Relaxed surfaces of Zr2SnN (P63/mmc)

Miller indices refer to the conventional cell with roughly a = 3.3 Å, c = 14.5 Å. A slab's termination, or an adsorbate's site, needn't be the most stable one. Unless it was free, the lattice is the bulk crystal's, which may come from another functional.

A (0001) slab (2 N, 2 Sn and 4 Zr atoms), relaxed in r2SCAN with the first 3 atoms held:
8
Lattice="3.3047 0 0 -1.6523 2.8619 0 0 0 27.2263" pbc="T T F"
Sn 0 1.908 12.412
Zr 1.652 0.954 14.815
N 0 0 16.069
Zr 0 1.908 7.541
N 0 0 8.743
Zr 1.652 0.954 10.001
Zr 0 1.908 17.296
Sn 1.652 0.954 19.879

A (0001) slab with O added as an adsorbate (6 N, 1 O, 6 Sn and 12 Zr atoms), relaxed in r2SCAN with the first 15 atoms held:
25
Lattice="0 5.7239 0 -4.957 2.8619 0 0 0 27.2263" pbc="T T F"
Sn -1.652 0.954 6.097
Sn -3.305 3.816 6.097
Sn 0 3.816 6.097
Zr -3.305 1.908 8.68
Zr 0 1.908 8.68
Zr -1.652 4.77 8.68
N 0 0 9.907
N -1.652 2.862 9.907
N -3.305 5.724 9.907
Zr -1.652 0.954 11.162
Zr -3.305 3.816 11.162
Zr 0 3.816 11.162
Sn -3.305 1.908 13.565
Sn 0 1.908 13.565
Sn -1.652 4.77 13.565
Zr -1.653 0.954 15.934
Zr -3.305 3.816 15.984
Zr 0 3.816 15.984
N -0.02 0.012 17.254
N -1.653 2.841 17.254
N -3.286 5.735 17.254
Zr -3.232 1.866 18.485
Zr -0.074 1.866 18.484
Zr -1.653 4.855 18.484
O -1.652 0.954 19.537
